Relaxed structures: Fm-3m Cu(110) on R-3m B6P(10-11)

6 cells of Cu(110) on 2 of B6P(10-11), with [1-1-1] along [1-210]; the film is strained by −1.7% and −3.4% in the plane and +2.5% along its normal. The learned potential PET-MAD placed the film on the substrate, for up to three pairs of terminations. DFT then relaxed up to 6 Å on each side of the interface, with the rest of the substrate held and the rest of the film rigid, and the same atoms of each slab alone.

The interface (B96Cu60P16), relaxed in r2SCAN+rVV10:
172
Lattice="-3.4073 4.905 0 -7.0609 -4.905 0 0 0 44.8" pbc="T T F"
P -6.013 -0.545 6.931
P -4.186 4.36 6.931
B -8.741 -2.436 7.721
B -3.507 -2.436 7.721
B -8.269 1.526 7.777
B -3.035 1.526 7.777
B -5.042 -1.701 8.13
B -6.76 0.77 8.129
B -1.526 0.77 8.129
B -3.215 3.204 8.13
B -7.638 -2.868 9.003
B -8.76 -1.252 9.003
B -3.526 -1.252 9.003
B -5.811 2.037 9.003
B -5.945 -2.987 9.074
B -8.285 0.376 9.075
B -3.051 0.376 9.075
B -4.118 1.918 9.074
B -4.987 -1.753 9.909
B -6.792 0.843 9.908
B -1.558 0.843 9.908
B -3.161 3.152 9.909
B -8.653 -2.376 10.372
B -3.419 -2.375 10.372
B -4.878 -3.388 10.556
B -3.051 1.517 10.556
P -5.971 -0.512 10.962
P -0.737 -0.512 10.962
P -7.657 -1.683 11.848
P -2.422 -1.683 11.848
B -5.337 -3.707 12.22
B -3.51 1.198 12.22
B -6.808 -4.729 12.428
B -4.981 0.176 12.428
B -6.832 -3.048 12.896
B -8.648 -0.434 12.896
B -3.414 -0.434 12.896
B -5.005 1.857 12.896
B -5.337 -2.566 13.708
B -7.674 0.799 13.708
B -2.44 0.799 13.708
B -3.51 2.339 13.708
B -4.885 -0.899 13.829
B -5.955 0.641 13.829
B -0.721 0.641 13.829
B -3.058 4.006 13.829
B -6.808 -3.031 14.641
B -8.624 -0.417 14.641
B -3.39 -0.417 14.641
B -4.981 1.874 14.641
B -5.241 -3.641 15.109
B -3.414 1.264 15.109
B -6.712 -4.663 15.317
B -4.885 0.242 15.317
P -7.799 -1.782 15.689
P -2.565 -1.782 15.689
P -4.249 -2.952 16.586
P -2.422 1.953 16.586
B -5.337 -0.071 16.958
B -0.103 -0.071 16.958
B -6.808 -1.093 17.166
B -1.574 -1.093 17.166
B -5.241 -1.703 17.634
B -6.832 0.588 17.634
B -1.598 0.588 17.634
B -3.414 3.202 17.634
B -7.163 -3.835 18.446
B -9.501 -0.47 18.446
B -4.267 -0.47 18.446
B -5.337 1.07 18.446
B -6.712 -2.168 18.567
B -7.782 -0.628 18.567
B -2.548 -0.628 18.567
B -4.885 2.737 18.567
B -5.216 -1.686 19.379
B -6.808 0.605 19.379
B -1.574 0.605 19.379
B -3.39 3.219 19.379
B -5.241 -0.005 19.847
B -0.007 -0.005 19.847
B -6.712 -1.027 20.055
B -1.478 -1.027 20.055
P -4.39 -3.048 20.425
P -2.561 1.856 20.415
P -9.473 0.682 21.319
P -4.253 0.693 21.32
B -7.149 -1.344 21.718
B -1.945 -1.339 21.701
B -8.621 -2.365 21.88
B -3.418 -2.357 21.913
B -7.055 -2.986 22.37
B -8.652 -0.681 22.368
B -3.439 -0.665 22.371
B -5.247 1.934 22.372
B -6.108 -1.75 23.233
B -7.162 -0.219 23.227
B -1.933 -0.211 23.184
B -2.569 3.005 23.239
B -4.285 3.184 23.172
B -4.4 -1.87 23.304
B -6.716 1.448 23.299
B -1.479 1.441 23.251
B -7.06 -3.017 24.128
B -8.652 -0.695 24.109
B -3.406 -0.61 24.13
B -5.217 1.969 24.113
B -8.587 -2.345 24.639
B -1.88 -1.286 24.603
B -3.357 -2.318 24.7
B -7.109 -1.313 24.661
P -9.701 0.446 25.244
P -4.155 0.84 25.25
Cu -5.968 -0.233 26.181
Cu -7.898 1.501 26.208
Cu -2.57 2.227 26.326
Cu -4.237 4.006 26.276
Cu -7.154 -2.579 26.436
Cu -3.278 -1.036 26.45
Cu -9.706 0.17 27.628
Cu -4.155 1.088 27.626
Cu -5.219 -1.804 27.878
Cu -7.551 -0.798 27.862
Cu -1.691 0.645 27.873
Cu -6.3 2.075 27.86
Cu -4.515 3.432 28.837
Cu -2.266 2.751 28.868
Cu -7.022 -2.947 29.086
Cu -3.412 -0.676 29.091
Cu -5.776 0.177 29.195
Cu -8.078 1.105 29.188
Cu -9.877 -0.188 30.245
Cu -3.974 1.472 30.242
Cu -1.689 0.641 30.32
Cu -5.22 -1.812 30.427
Cu -7.578 -0.996 30.402
Cu -6.271 2.277 30.4
Cu -6.999 -3.061 31.633
Cu -3.442 -0.561 31.634
Cu -2.255 2.675 31.6
Cu -4.534 3.512 31.599
Cu -5.76 0.242 31.672
Cu -8.089 1.041 31.67
Cu -5.221 -1.811 32.921
Cu -7.533 -0.994 32.921
Cu -9.846 -0.176 32.921
Cu -1.69 0.641 32.921
Cu -4.003 1.459 32.921
Cu -6.316 2.276 32.921
Cu -6.987 -3.038 34.187
Cu -3.456 -0.585 34.187
Cu -5.769 0.232 34.187
Cu -8.081 1.05 34.187
Cu -2.238 2.685 34.187
Cu -4.551 3.502 34.187
Cu -5.219 -1.812 35.454
Cu -7.531 -0.995 35.454
Cu -9.844 -0.177 35.454
Cu -1.688 0.64 35.454
Cu -4.001 1.458 35.454
Cu -6.313 2.275 35.454
Cu -6.986 -3.04 36.763
Cu -3.455 -0.587 36.763
Cu -5.768 0.23 36.763
Cu -8.08 1.048 36.763
Cu -2.237 2.683 36.763
Cu -4.55 3.5 36.763
Cu -5.221 -1.815 37.951
Cu -7.533 -0.997 37.951
Cu -9.846 -0.18 37.951
Cu -1.69 0.638 37.951
Cu -4.003 1.456 37.951
Cu -6.315 2.273 37.951

The strained slab of Fm-3m Cu(110) alone (Cu60), relaxed in r2SCAN+rVV10:
60
Lattice="-3.4073 4.905 0 -7.0609 -4.905 0 0 0 25.6" pbc="T T F"
Cu -6.988 -3.038 7.08
Cu -3.456 -0.583 7.081
Cu -5.769 0.235 7.08
Cu -8.082 1.051 7.08
Cu -2.239 2.685 7.08
Cu -4.552 3.504 7.081
Cu -5.222 -1.81 8.267
Cu -7.535 -0.993 8.267
Cu -9.847 -0.176 8.269
Cu -1.692 0.642 8.27
Cu -4.004 1.46 8.27
Cu -6.317 2.278 8.268
Cu -6.987 -3.036 9.602
Cu -3.458 -0.584 9.602
Cu -5.77 0.234 9.601
Cu -8.082 1.052 9.601
Cu -2.239 2.687 9.602
Cu -4.552 3.504 9.602
Cu -5.223 -1.81 10.871
Cu -7.535 -0.992 10.87
Cu -9.848 -0.174 10.871
Cu -1.692 0.643 10.871
Cu -4.005 1.46 10.871
Cu -6.317 2.278 10.871
Cu -6.989 -3.035 12.159
Cu -3.458 -0.583 12.159
Cu -5.77 0.234 12.159
Cu -8.083 1.052 12.159
Cu -2.24 2.687 12.159
Cu -4.553 3.505 12.159
Cu -5.223 -1.809 13.438
Cu -7.536 -0.991 13.438
Cu -9.849 -0.174 13.438
Cu -1.693 0.644 13.438
Cu -4.006 1.461 13.438
Cu -6.318 2.279 13.438
Cu -6.989 -3.035 14.705
Cu -3.459 -0.583 14.705
Cu -5.771 0.235 14.705
Cu -8.084 1.052 14.705
Cu -2.241 2.687 14.705
Cu -4.553 3.505 14.705
Cu -5.221 -1.81 15.972
Cu -7.534 -0.992 15.972
Cu -9.846 -0.175 15.972
Cu -1.691 0.643 15.972
Cu -4.003 1.46 15.972
Cu -6.316 2.278 15.972
Cu -6.988 -3.038 17.28
Cu -3.458 -0.585 17.28
Cu -5.77 0.233 17.28
Cu -8.083 1.05 17.28
Cu -2.24 2.685 17.28
Cu -4.552 3.503 17.28
Cu -5.223 -1.812 18.469
Cu -7.536 -0.995 18.469
Cu -9.848 -0.177 18.469
Cu -1.693 0.64 18.469
Cu -4.005 1.458 18.469
Cu -6.318 2.275 18.469
